Relaxed crystal structures

Ge2SiO6 (C2/c), relaxed in r2SCAN:
{"group": "C2/c", "cell": {"a": 10.546, "b": 10.864, "c": 5.434, "beta": 121.52}, "sites": [["Si", "4e", 0, 0.2021, 0.25], ["Ge", "8f", 0.2056, 0.4176, 0.3142], ["O", "8f", 0.1064, 0.1158, 0.5276], ["O", "8f", 0.1029, 0.2833, 0.1693], ["O", "8f", 0.1572, 0.4679, 0.5589]]}
